Relaxed point defects in SiZnAl2N4 (Cm)

Each is one defect in a periodic cell, named by the atoms that it adds and removes. Nearby atoms may have rearranged, and its site needn't be the most stable one. Unless it was free, the lattice is the bulk crystal's, which may come from another functional.

One N vacancy (Al30N59Si15Zn15, charge +3), loosely relaxed in r2SCAN:
119
Lattice="-8.9867 -3.1179 5.1803 5.2751 -3.1179 10.2424 -7.7495 9.3538 0.0394" pbc="T T T"
Si -0.024 -0.002 0.047
N -5.768 6.237 0.415
Al -5.535 4.69 1.467
N -3.685 4.53 1.832
N -3.561 1.706 1.858
Al -1.28 1.497 2.44
Al -8.358 4.665 2.649
Al -8.369 7.774 2.622
Si -3.295 3.176 2.828
Si -10.993 6.225 2.847
Zn -3.346 -0.093 2.867
N -6.509 1.396 3.036
N -6.537 7.594 3.049
N -6.526 4.834 3.061
N -9.277 6.228 3.14
N -1.297 -0.021 3.444
N -9.035 3.11 3.487
Si -6.124 0.016 3.995
Zn -13.86 6.217 4.048
Si -6.125 6.202 4.047
Zn -6.145 3.117 4.062
N -4.108 3.124 4.359
N -11.836 6.238 4.391
N -4.448 -0.006 4.514
N -12.191 3.122 4.536
N -4.434 6.241 4.498
Zn -9.03 0.016 5.147
Zn -1.285 3.126 5.149
Si -1.235 0.009 5.198
Si -8.991 3.113 5.235
Zn -8.991 6.221 5.172
Al -3.816 -1.56 5.387
Al -11.634 1.568 5.433
Al -3.876 1.565 5.405
Al -11.621 4.669 5.441
Al -3.882 4.687 5.414
N -7.02 0.012 5.52
N -6.998 6.231 5.555
N 0.452 0.013 5.683
N -7.335 -3.117 5.775
N -7.317 3.104 5.753
N -9.831 -1.715 5.859
N -2.024 -1.387 5.868
N -2.049 1.394 5.86
N -9.809 1.72 5.906
N -9.804 4.504 5.904
Al -6.547 -1.576 6.26
Al 0.99 -1.591 6.594
Al -6.74 1.545 6.584
Al -6.762 4.68 6.611
Al -14.503 4.645 6.659
N 2.843 -1.392 6.927
N -4.883 -1.703 6.98
N -4.913 1.714 6.979
N -4.915 4.512 6.982
N -12.664 4.846 7.015
Al -1.853 -1.561 7.742
Al -1.856 1.563 7.738
Al -1.874 4.678 7.74
Al -9.639 1.552 7.759
Al -9.615 4.672 7.768
Si -4.484 -3.126 7.94
Si -4.49 3.118 7.942
Zn -4.453 0.027 7.981
Zn -12.242 3.125 8.037
Zn -4.49 6.23 7.976
N -2.774 -3.118 8.244
N -0.021 -1.733 8.159
N -7.784 1.276 8.152
N -0.021 1.739 8.151
N -2.774 3.116 8.244
N -7.778 4.842 8.194
N -10.547 0.029 8.317
N -2.52 0.001 8.586
N -10.267 3.106 8.62
Si 0.377 -3.122 9.133
Zn 0.372 0.007 9.141
Zn -7.358 3.186 9.222
Zn -7.308 -3.372 9.35
N 2.414 0.022 9.421
Si -7.26 0.347 9.428
N -5.354 -3.093 9.474
N -5.336 3.105 9.489
N 2.069 -3.129 9.577
N -5.635 0.017 9.649
Zn -2.471 -3.109 10.27
Si -2.45 -0.006 10.336
Zn -2.477 3.126 10.264
Al 2.602 -1.549 10.395
Si -10.227 3.112 10.368
Al -5.115 4.683 10.535
Al -5.092 -1.56 10.563
Al -5.042 1.603 10.59
Al -12.838 4.661 10.592
N -0.472 -3.117 10.657
N -8.254 0.01 10.725
N -0.77 -0.01 10.839
N -8.544 3.103 10.872
N -3.28 -1.389 10.999
N -3.251 1.391 11.018
N -11.023 4.514 11.036
N -3.298 4.852 11.007
N -11.042 1.732 11.052
Al -0.212 -1.571 11.705
Al -8.005 4.684 11.741
Al -7.981 -1.559 11.78
Al -8.003 1.588 11.822
N -6.14 -1.709 12.108
N -6.144 1.709 12.121
N -6.155 4.491 12.106
Al -3.099 -4.676 12.869
Al -3.085 -1.554 12.866
Si -5.72 -3.108 13.07
Zn -5.719 -0.005 13.152
N -1.254 -4.512 13.299
N -3.999 -3.113 13.37
N -9.022 1.388 13.36
N -11.512 3.124 13.768
Si -8.605 -0.006 14.332

One N vacancy (Al30N59Si15Zn15, charge +1), loosely relaxed in r2SCAN:
119
Lattice="-8.9867 -3.1179 5.1803 5.2751 -3.1179 10.2424 -7.7495 9.3538 0.0394" pbc="T T T"
Si 0.001 0.001 0.05
N -5.769 6.233 0.412
Al -5.525 4.685 1.469
N -3.671 1.716 1.836
N -3.674 4.511 1.835
Al -0.622 1.552 2.594
Al -8.372 4.675 2.63
Al -8.37 7.799 2.632
Si -3.251 3.113 2.802
Si -11.001 6.239 2.843
Zn -3.257 0 2.854
N -6.533 1.386 3.052
N -6.536 4.854 3.051
N -9.276 6.238 3.139
N -6.513 7.636 3.068
N -1.288 -0.002 3.444
N -9.045 3.117 3.479
Si -6.132 -0.001 4.037
Si -6.136 6.23 4.04
Zn -6.132 3.117 4.05
Zn -13.88 6.236 4.085
N -4.087 3.114 4.345
N -11.836 6.235 4.391
N -4.441 -0.001 4.5
N -12.194 3.115 4.538
N -4.44 6.228 4.489
Zn -1.257 3.121 5.127
Zn -9.006 0.002 5.168
Si -1.238 0.002 5.19
Si -8.988 3.116 5.231
Zn -9.005 6.233 5.167
Al -3.87 -1.554 5.392
Al -11.628 1.559 5.44
Al -3.876 1.556 5.401
Al -11.624 4.671 5.432
Al -3.875 4.664 5.404
N -7.006 -0.001 5.55
N -7.003 6.235 5.551
N 0.447 -0.001 5.696
N -7.313 3.117 5.737
N -15.059 6.236 5.776
N -9.799 -1.727 5.905
N -2.05 -1.39 5.869
N -2.05 1.39 5.864
N -9.805 1.729 5.902
N -9.807 4.507 5.905
Al 0.976 -1.574 6.571
Al -6.77 -1.546 6.601
Al -6.761 1.549 6.607
Al -14.519 4.664 6.641
Al -6.763 4.685 6.609
N 2.832 -1.394 6.932
N -4.918 -1.711 6.983
N -4.912 1.721 6.976
N -4.912 4.516 6.975
N -12.668 4.83 7.021
Al -1.858 -1.549 7.735
Al -1.86 1.561 7.733
Al -1.858 4.678 7.734
Al -9.609 1.555 7.768
Al -9.604 4.665 7.771
Si -4.475 -3.118 7.897
Si -4.492 3.119 7.943
Zn -4.492 0.014 7.992
Zn -12.237 3.101 8.028
Zn -4.494 6.222 8.002
N -0.024 -1.733 8.156
N -7.751 -1.403 8.209
N -7.772 1.38 8.192
N -0.022 1.728 8.158
N -2.77 3.119 8.239
N -7.772 4.85 8.195
N -2.777 -3.12 8.252
N -10.513 -0.004 8.28
N -2.534 0.002 8.582
N -10.281 3.116 8.619
Si 0.382 -3.119 9.14
Zn -7.36 -3.118 9.193
Si -7.375 0.004 9.181
Zn 0.378 -0.002 9.155
Zn -7.37 3.117 9.19
N 2.422 -0.001 9.446
N -5.328 3.122 9.487
N 2.073 -3.115 9.597
N -5.68 0.009 9.634
Zn -2.479 -3.117 10.276
Si -2.475 0.004 10.327
Zn -2.494 3.117 10.267
Si -10.223 3.114 10.365
Al 2.638 -1.561 10.504
Al -5.114 1.574 10.545
Al -5.112 4.682 10.544
Al -5.117 -1.475 10.588
Al -12.865 4.597 10.622
N -0.493 -3.118 10.653
N -8.241 0.002 10.694
N -0.806 -0.006 10.843
N -8.554 3.122 10.88
N -3.303 -1.4 10.995
N -3.295 1.384 11.005
N -11.042 1.735 11.045
N -11.051 4.519 11.032
N -3.286 4.847 11.007
Al -0.243 -1.571 11.715
Al -8.011 -1.544 11.752
Al -8.001 1.552 11.753
Al -7.994 4.688 11.752
N -6.154 -1.725 12.114
N -6.15 1.723 12.119
N -6.145 4.517 12.119
Al -3.094 -4.675 12.878
Al -3.094 -1.56 12.881
Si -5.727 -3.119 13.09
Zn -5.734 0.015 13.145
N -1.259 -4.505 13.293
N -9.008 1.386 13.337
N -4.008 -3.118 13.377
N -11.518 3.122 13.761
Si -8.61 -0.001 14.32

One N vacancy (Al30N59Si15Zn15, charge -1), loosely relaxed in r2SCAN:
119
Lattice="-8.9867 -3.1179 5.1803 5.2751 -3.1179 10.2424 -7.7495 9.3538 0.0394" pbc="T T T"
Si 0.003 0.002 0.051
N -5.783 6.233 0.415
Al -5.541 4.68 1.462
N -3.686 1.706 1.847
N -3.688 4.497 1.823
Al -0.624 1.554 2.6
Al -8.37 4.687 2.625
Al -8.337 7.829 2.653
Si -3.266 3.113 2.802
Si -10.996 6.258 2.841
Zn -3.267 -0.007 2.88
N -6.538 4.877 3.049
N -6.552 1.374 3.05
N -9.267 6.256 3.129
N -6.487 7.696 3.094
N -1.306 0.012 3.454
N -9.026 3.119 3.466
Si -6.146 -0.013 4.046
Zn -6.142 3.123 4.033
Si -6.119 6.269 4.036
Zn -13.881 6.236 4.092
N -4.102 3.125 4.347
N -11.832 6.241 4.379
N -4.458 -0.015 4.526
N -12.198 3.107 4.531
N -4.437 6.254 4.478
Zn -1.266 3.123 5.131
Zn -8.997 -0.015 5.178
Si -1.261 0.01 5.205
Si -8.973 3.106 5.214
Zn -8.996 6.251 5.167
Al -11.632 1.553 5.431
Al -3.899 1.56 5.409
Al -11.605 4.66 5.393
Al -3.878 4.708 5.392
Al -3.899 -1.587 5.454
N -6.995 6.244 5.549
N -6.998 -0.023 5.573
N -7.302 3.107 5.733
N 0.365 0.007 5.771
N -15.06 6.234 5.774
N -9.809 -1.736 5.91
N -2.076 -1.387 5.852
N -2.084 1.404 5.866
N -9.803 1.725 5.894
N -9.78 4.499 5.871
Al 1.019 -1.55 6.559
Al -6.763 1.536 6.62
Al -6.745 4.688 6.594
Al -6.744 -1.583 6.651
Al -14.493 4.672 6.652
N 2.877 -1.369 6.895
N -12.641 4.771 6.912
N -4.918 1.713 6.993
N -4.901 4.518 6.97
N -4.906 -1.815 7.068
Al -1.82 -1.554 7.705
Al -1.87 1.555 7.734
Al -9.554 4.65 7.741
Al -1.863 4.683 7.728
Al -9.615 1.555 7.766
Si -4.493 3.121 7.944
Si -4.393 -3.322 8.006
Zn -4.508 -0.047 8.008
Zn -12.245 3.116 8.011
Zn -4.492 6.269 7.958
N -2.644 -3.134 8.173
N 0.013 -1.732 8.152
N -7.791 -1.376 8.195
N -7.783 1.392 8.196
N -0.043 1.733 8.176
N -2.772 3.122 8.241
N -7.732 4.835 8.186
N -10.53 -0.001 8.278
N -2.534 -0.013 8.572
N -10.271 3.117 8.608
Si 0.394 -3.122 9.13
Si -7.387 0.002 9.183
Zn 0.37 -0.005 9.158
Zn -7.364 3.114 9.195
Zn -7.185 -2.989 9.376
N 2.416 -0.023 9.467
N -5.32 3.13 9.494
N 2.085 -3.121 9.593
N -5.7 0.04 9.641
Zn -2.496 -3.116 10.213
Al -5.101 -4.525 10.335
Si -2.523 -0.03 10.32
Zn -2.499 3.114 10.271
Si -10.234 3.139 10.361
Al 2.631 -1.573 10.513
Al -5.122 1.568 10.544
Al -5.105 4.688 10.547
N -0.489 -3.119 10.641
Al -5.315 -1.57 10.568
N -8.254 0.004 10.704
N -0.844 -0.023 10.851
N -8.555 3.124 10.878
N -3.39 -1.427 10.959
N -3.305 1.377 11.002
N -11.043 1.745 11.039
N -11.046 4.535 11.026
N -3.281 4.849 11.018
Al -0.258 -1.583 11.713
Al -8.005 4.693 11.747
Al -8.009 -1.551 11.772
Al -8.003 1.556 11.755
N -6.15 1.74 12.123
N -6.152 4.53 12.115
N -6.177 -1.669 12.245
Al -3.126 -1.572 12.842
Al -3.116 -4.674 12.854
Si -5.734 -3.116 13.101
Zn -5.725 0.032 13.157
N -1.268 -4.508 13.292
N -9.012 1.388 13.339
N -4.009 -3.121 13.4
N -11.519 3.12 13.762
Si -8.615 0.001 14.327

One N vacancy (Al30N59Si15Zn15, charge -3), loosely relaxed in r2SCAN:
119
Lattice="-8.9867 -3.1179 5.1803 5.2751 -3.1179 10.2424 -7.7495 9.3538 0.0394" pbc="T T T"
Si -0.012 0.001 0.048
N -5.769 6.232 0.394
Al -5.508 4.704 1.473
N -3.693 1.713 1.847
N -3.662 4.515 1.839
Al -0.623 1.541 2.605
Al -8.357 4.693 2.63
Al -8.382 7.799 2.625
Si -3.264 3.119 2.806
Si -11.017 6.248 2.829
Zn -3.282 -0.009 2.871
N -6.595 7.56 2.984
N -6.518 1.379 3.08
N -6.523 4.834 3.059
N -9.301 6.24 3.132
N -1.323 -0.003 3.446
N -9.02 3.136 3.496
Si -6.121 6.263 4.024
Si -6.138 -0.02 4.056
Zn -6.124 3.123 4.054
Zn -13.892 6.233 4.096
N -4.09 3.127 4.358
N -11.845 6.24 4.368
N -4.452 -0.022 4.53
N -12.184 3.105 4.517
N -4.447 6.278 4.488
Zn -1.261 3.112 5.132
Zn -8.998 -0.019 5.181
Si -1.263 0.004 5.206
Si -8.969 3.113 5.235
Zn -9 6.255 5.17
Al -11.622 1.561 5.438
Al -3.899 1.558 5.411
Al -11.601 4.657 5.384
Al -3.882 4.74 5.387
Al -3.904 -1.596 5.461
N -7.006 6.238 5.542
N -6.997 -0.029 5.578
N 0.341 0.012 5.78
N -7.297 3.103 5.756
N -15.077 6.229 5.772
N -9.819 -1.736 5.912
N -2.086 -1.387 5.851
N -2.092 1.401 5.86
N -9.792 1.726 5.909
N -9.78 4.501 5.879
Al 1.033 -1.539 6.536
Al -6.757 1.525 6.631
Al -6.749 4.698 6.603
Al -6.748 -1.598 6.665
Al -14.494 4.666 6.659
N 2.856 -1.381 6.948
N -12.642 4.761 6.868
N -4.917 -1.794 7.049
N -4.913 1.704 6.997
N -4.903 4.515 6.974
Al -1.837 -1.564 7.715
Al -1.857 1.555 7.726
Al -1.864 4.686 7.721
Al -9.605 1.547 7.779
Al -9.585 4.668 7.755
Si -4.49 3.116 7.942
Si -4.506 -3.321 8.047
Zn -4.491 -0.074 8.033
Zn -12.257 3.168 8.045
Zn -4.504 6.275 7.959
N -2.689 -3.131 8.145
N 0.003 -1.729 8.142
N -7.802 -1.384 8.195
N -7.765 1.369 8.21
N -0.03 1.741 8.153
N -2.768 3.123 8.233
N -7.748 4.836 8.191
N -10.526 -0.01 8.279
N -2.514 0.004 8.59
N -10.263 3.107 8.611
Si 0.362 -3.112 9.135
Zn 0.402 0.003 9.133
Si -7.356 -0.036 9.196
Zn -7.373 3.107 9.191
Zn -7.126 -3.109 9.264
N 2.438 -0.01 9.474
N -5.326 3.11 9.487
N 2.059 -3.121 9.598
N -5.671 -0.034 9.67
Zn -2.695 -3.07 10.205
Al -5.156 -4.285 10.295
Si -2.454 0.034 10.35
Zn -2.482 3.147 10.27
Si -10.242 3.137 10.366
Al 2.621 -1.569 10.507
Al -5.107 1.534 10.537
Al -5.134 4.681 10.531
N -0.531 -3.106 10.636
Al -5.126 -1.711 10.603
N -8.248 -0.004 10.699
N -0.768 0.025 10.832
N -8.551 3.112 10.873
N -3.279 1.438 10.999
N -11.039 1.724 11.034
N -11.043 4.495 11.038
N -3.32 4.858 10.994
N -3.242 -1.285 11.082
Al -7.979 -1.564 11.749
Al -0.279 -1.571 11.7
Al -8 1.545 11.743
Al -8.042 4.705 11.729
N -6.151 1.729 12.108
N -6.176 4.524 12.105
N -6.166 -1.66 12.239
Al -3.126 -4.669 12.835
Al -3.081 -1.545 12.893
Si -5.717 -3.11 13.081
Zn -5.71 0.021 13.142
N -1.272 -4.508 13.298
N -9.01 1.388 13.328
N -3.99 -3.104 13.41
N -11.523 3.12 13.762
Si -8.6 -0.002 14.314

One N vacancy (Al30N59Si15Zn15, charge -2, atomic moments summing to 0.4 μB), loosely relaxed in r2SCAN:
119
Lattice="-8.9867 -3.1179 5.1803 5.2751 -3.1179 10.2424 -7.7495 9.3538 0.0394" pbc="T T T"
Si -0.005 -0.001 0.049
N -5.776 6.231 0.405
Al -5.523 4.692 1.47
N -3.674 4.509 1.836
N -3.689 1.709 1.85
Al -0.625 1.545 2.603
Al -8.362 4.688 2.629
Al -8.362 7.812 2.638
Si -3.264 3.117 2.806
Si -11.006 6.246 2.833
Zn -3.275 -0.011 2.874
N -6.546 7.632 3.038
N -6.536 1.378 3.065
N -6.528 4.858 3.057
N -9.284 6.245 3.13
N -1.317 0.002 3.449
N -9.022 3.125 3.48
Si -6.144 -0.016 4.049
Zn -6.133 3.123 4.045
Si -6.119 6.272 4.032
Zn -13.888 6.234 4.092
N -4.097 3.132 4.355
N -11.839 6.238 4.372
N -4.456 -0.017 4.524
N -12.191 3.105 4.526
N -4.44 6.287 4.489
Zn -1.264 3.117 5.132
Zn -8.999 -0.018 5.181
Si -1.266 0.005 5.205
Si -8.971 3.109 5.226
Zn -8.998 6.252 5.168
Al -11.626 1.558 5.44
Al -3.9 1.561 5.408
Al -11.605 4.659 5.393
Al -3.882 4.735 5.391
Al -3.903 -1.591 5.451
N -7.001 6.241 5.547
N -6.998 -0.027 5.574
N -7.299 3.103 5.746
N 0.345 0.005 5.777
N -15.068 6.229 5.772
N -9.815 -1.739 5.911
N -2.084 -1.39 5.851
N -2.09 1.403 5.862
N -9.796 1.725 5.904
N -9.782 4.5 5.876
Al 1.024 -1.545 6.552
Al -6.76 1.528 6.626
Al -6.748 4.692 6.6
Al -6.747 -1.59 6.655
Al -14.497 4.667 6.653
N 2.859 -1.383 6.939
N -12.644 4.772 6.898
N -4.91 -1.803 7.049
N -4.916 1.704 6.996
N -4.903 4.515 6.973
Al -1.827 -1.558 7.709
Al -1.863 1.554 7.729
Al -9.568 4.659 7.749
Al -1.864 4.683 7.725
Al -9.607 1.549 7.776
Si -4.492 3.115 7.943
Si -4.444 -3.31 8.025
Zn -4.498 -0.064 8.021
Zn -12.251 3.144 8.034
Zn -4.499 6.269 7.963
N -2.664 -3.131 8.164
N 0.007 -1.732 8.151
N -7.797 -1.39 8.194
N -7.769 1.372 8.208
N -0.036 1.735 8.164
N -2.77 3.12 8.237
N -7.739 4.834 8.191
N -10.527 -0.007 8.28
N -2.522 -0.005 8.581
N -10.266 3.111 8.609
Si 0.38 -3.118 9.135
Zn 0.387 0 9.148
Si -7.368 -0.031 9.191
Zn -7.369 3.106 9.194
Zn -7.171 -3.064 9.328
N 2.426 -0.016 9.477
N -5.323 3.109 9.491
N 2.072 -3.125 9.6
N -5.68 -0.029 9.66
Zn -2.568 -3.102 10.216
Al -5.138 -4.377 10.327
Si -2.485 -0.002 10.335
Zn -2.491 3.126 10.269
Si -10.239 3.139 10.364
Al 2.626 -1.573 10.513
Al -5.114 1.533 10.539
Al -5.119 4.677 10.538
N -0.507 -3.115 10.642
Al -5.219 -1.686 10.585
N -8.251 -0.005 10.701
N -0.803 0.002 10.844
N -8.554 3.117 10.877
N -3.307 -1.363 11.015
N -3.29 1.403 11.002
N -11.042 1.735 11.037
N -11.047 4.516 11.029
N -3.301 4.849 11.004
Al -0.266 -1.577 11.709
Al -8.003 1.546 11.748
Al -8.021 4.695 11.74
Al -7.994 -1.563 11.759
N -6.15 1.727 12.113
N -6.163 4.521 12.11
N -6.175 -1.672 12.243
Al -3.124 -4.672 12.842
Al -3.104 -1.562 12.863
Si -5.728 -3.118 13.097
Zn -5.719 0.019 13.148
N -1.272 -4.509 13.294
N -9.011 1.386 13.333
N -4 -3.114 13.408
N -11.52 3.118 13.761
Si -8.607 -0.003 14.321

One N vacancy (Al30N59Si15Zn15, atomic moments summing to 0.5 μB), loosely relaxed in r2SCAN:
119
Lattice="-8.9867 -3.1179 5.1803 5.2751 -3.1179 10.2424 -7.7495 9.3538 0.0394" pbc="T T T"
Si 0.003 0.002 0.05
N -5.777 6.233 0.415
Al -5.535 4.682 1.466
N -3.68 1.713 1.844
N -3.682 4.506 1.832
Al -0.615 1.551 2.601
Al -8.371 4.683 2.628
Al -8.35 7.817 2.643
Si -3.258 3.115 2.804
Si -10.998 6.248 2.837
Zn -3.26 -0.002 2.864
N -6.546 1.382 3.051
N -6.536 4.869 3.052
N -9.271 6.249 3.132
N -6.496 7.674 3.083
N -1.297 0.006 3.448
N -9.037 3.119 3.471
Si -6.141 -0.005 4.04
Zn -6.137 3.121 4.042
Si -6.128 6.254 4.038
Zn -13.881 6.238 4.085
N -4.095 3.125 4.349
N -11.833 6.24 4.38
N -4.45 -0.004 4.507
N -12.196 3.111 4.533
N -4.438 6.254 4.485
Zn -1.262 3.124 5.13
Zn -9.002 -0.006 5.174
Si -1.245 0.009 5.196
Si -8.979 3.111 5.221
Zn -8.998 6.244 5.164
Al -3.88 -1.565 5.412
Al -11.63 1.559 5.439
Al -3.887 1.56 5.404
Al -11.61 4.665 5.405
Al -3.878 4.695 5.399
N -7.003 -0.013 5.561
N -6.999 6.241 5.552
N 0.409 0.006 5.733
N -7.306 3.112 5.736
N -15.058 6.234 5.772
N -9.802 -1.731 5.911
N -2.06 -1.386 5.857
N -2.067 1.398 5.864
N -9.804 1.727 5.898
N -9.79 4.505 5.883
Al -6.755 -1.565 6.623
Al 0.994 -1.56 6.57
Al -6.762 1.541 6.614
Al -14.505 4.669 6.645
Al -6.753 4.687 6.602
N 2.848 -1.386 6.932
N -4.907 -1.758 7.01
N -4.915 1.715 6.986
N -4.907 4.518 6.974
N -12.649 4.796 6.954
Al -1.837 -1.55 7.717
Al -1.868 1.558 7.734
Al -1.862 4.681 7.731
Al -9.611 1.555 7.768
Al -9.576 4.657 7.751
Si -4.425 -3.209 7.921
Si -4.493 3.119 7.945
Zn -4.498 -0.019 7.998
Zn -12.243 3.111 8.018
Zn -4.495 6.244 7.985
N -2.702 -3.127 8.204
N -0.007 -1.732 8.157
N -7.76 -1.403 8.21
N -7.776 1.381 8.196
N -0.037 1.73 8.171
N -2.772 3.121 8.241
N -7.752 4.841 8.191
N -10.519 -0.004 8.279
N -2.535 -0.007 8.576
N -10.278 3.118 8.611
Si 0.387 -3.121 9.136
Si -7.379 -0.003 9.184
Zn 0.371 -0.003 9.161
Zn -7.369 3.114 9.194
Zn -7.244 -3.071 9.295
N 2.415 -0.012 9.465
N -5.326 3.121 9.491
N 2.078 -3.119 9.599
N -5.688 0.009 9.638
Zn -2.489 -3.114 10.239
Si -2.503 -0.015 10.323
Zn -2.497 3.114 10.269
Si -10.236 3.132 10.36
Al 2.635 -1.568 10.512
Al -5.119 1.562 10.543
Al -12.887 4.734 10.518
Al -5.108 4.683 10.545
N -0.495 -3.117 10.647
Al -5.222 -1.549 10.58
N -8.248 0.002 10.7
N -0.83 -0.014 10.849
N -8.562 3.127 10.878
N -3.354 -1.416 10.975
N -3.301 1.38 11.004
N -11.045 1.744 11.042
N -11.063 4.535 11.02
N -3.283 4.848 11.012
Al -0.252 -1.576 11.715
Al -8 4.693 11.749
Al -8.015 -1.546 11.769
Al -8.006 1.556 11.753
N -6.152 1.73 12.118
N -6.149 4.524 12.116
N -6.173 -1.694 12.192
Al -3.11 -4.673 12.863
Al -3.114 -1.566 12.86
Si -5.736 -3.116 13.105
Zn -5.732 0.021 13.149
N -1.268 -4.505 13.29
N -9.011 1.387 13.338
N -4.012 -3.118 13.391
N -11.52 3.122 13.76
Si -8.614 0 14.325

One N vacancy (Al30N59Si15Zn15, charge +2, atomic moments summing to 0.4 μB), relaxed in r2SCAN:
119
Lattice="-8.9867 -3.1179 5.1803 5.2751 -3.1179 10.2424 -7.7495 9.3538 0.0394" pbc="T T T"
Si -0.01 -0.004 0.045
N -5.767 6.24 0.41
Al -5.528 4.692 1.466
N -3.632 1.716 1.843
N -3.676 4.524 1.834
Al -0.984 1.522 2.51
Al -8.364 4.67 2.638
Al -8.367 7.774 2.621
Zn -3.31 -0.038 2.848
Si -3.283 3.144 2.811
Si -10.998 6.231 2.844
N -6.522 1.39 3.051
N -6.529 4.847 3.056
N -9.279 6.231 3.139
N -6.533 7.615 3.051
N -1.285 -0.015 3.447
N -9.037 3.115 3.484
Si -6.123 0.003 4.014
Si -6.126 6.22 4.043
Zn -6.138 3.12 4.054
Zn -13.866 6.23 4.065
N -4.096 3.123 4.352
N -11.836 6.238 4.389
N -4.439 -0.001 4.503
N -12.189 3.122 4.536
N -4.435 6.242 4.496
Zn -9.011 0.023 5.149
Zn -1.276 3.126 5.146
Si -1.235 0.005 5.205
Si -8.988 3.119 5.232
Zn -8.996 6.229 5.168
Al -3.846 -1.557 5.389
Al -11.63 1.568 5.435
Al -3.875 1.564 5.401
Al -11.621 4.673 5.439
Al -3.878 4.686 5.406
N -7.01 0.006 5.54
N -7 6.236 5.552
N 0.452 0.009 5.683
N -7.313 3.113 5.746
N -7.324 -3.113 5.765
N -9.808 -1.714 5.878
N -2.037 -1.386 5.866
N -2.049 1.394 5.861
N -9.804 1.726 5.903
N -9.802 4.509 5.902
Al -6.643 -1.556 6.438
Al 0.994 -1.582 6.583
Al -6.743 1.552 6.591
Al -6.759 4.688 6.609
Al -14.502 4.653 6.655
N 2.843 -1.393 6.933
N -4.891 -1.708 6.981
N -4.909 1.718 6.977
N -4.91 4.517 6.978
N -12.66 4.844 7.016
Al -1.853 -1.559 7.739
Al -1.856 1.562 7.737
Al -1.864 4.679 7.734
Al -9.626 1.563 7.76
Al -9.609 4.677 7.768
Si -4.483 -3.123 7.94
Si -4.488 3.122 7.941
Zn -4.464 0.02 7.987
Zn -12.241 3.122 8.035
Zn -4.491 6.234 7.985
N -2.771 -3.117 8.243
N -0.018 -1.731 8.155
N -7.776 1.328 8.167
N -0.019 1.736 8.153
N -2.769 3.119 8.241
N -7.772 4.845 8.193
N -10.531 0.02 8.301
N -2.523 0.002 8.584
N -10.27 3.114 8.619
Si 0.381 -3.119 9.135
Zn 0.377 0.004 9.149
Zn -7.36 3.15 9.205
Zn -7.339 -3.248 9.273
Si -7.305 0.152 9.299
N 2.422 0.012 9.437
N -5.35 -3.1 9.475
N -5.331 3.113 9.485
N 2.074 -3.119 9.589
N -5.644 0.004 9.644
Zn -2.475 -3.112 10.269
Si -2.462 -0.001 10.334
Zn -2.484 3.121 10.264
Si -10.223 3.119 10.368
Al 2.609 -1.55 10.452
Al -5.115 4.682 10.535
Al -5.097 -1.56 10.558
Al -5.081 1.585 10.565
Al -12.852 4.669 10.587
N -0.48 -3.117 10.654
N -8.25 -0.005 10.704
N -0.786 -0.001 10.84
N -8.543 3.111 10.869
N -3.282 -1.389 11.001
N -3.274 1.392 11.009
N -11.038 1.734 11.045
N -11.033 4.515 11.037
N -3.293 4.853 11.005
Al -0.238 -1.569 11.708
Al -7.999 4.686 11.743
Al -7.984 -1.557 11.772
Al -7.996 1.571 11.779
N -6.14 -1.714 12.114
N -6.145 1.714 12.118
N -6.147 4.506 12.112
Al -3.095 -4.675 12.869
Al -3.088 -1.555 12.87
Si -5.722 -3.112 13.079
Zn -5.723 -0.001 13.145
N -1.254 -4.51 13.295
N -9.012 1.388 13.343
N -4 -3.115 13.377
N -11.51 3.123 13.767
Si -8.603 0 14.324
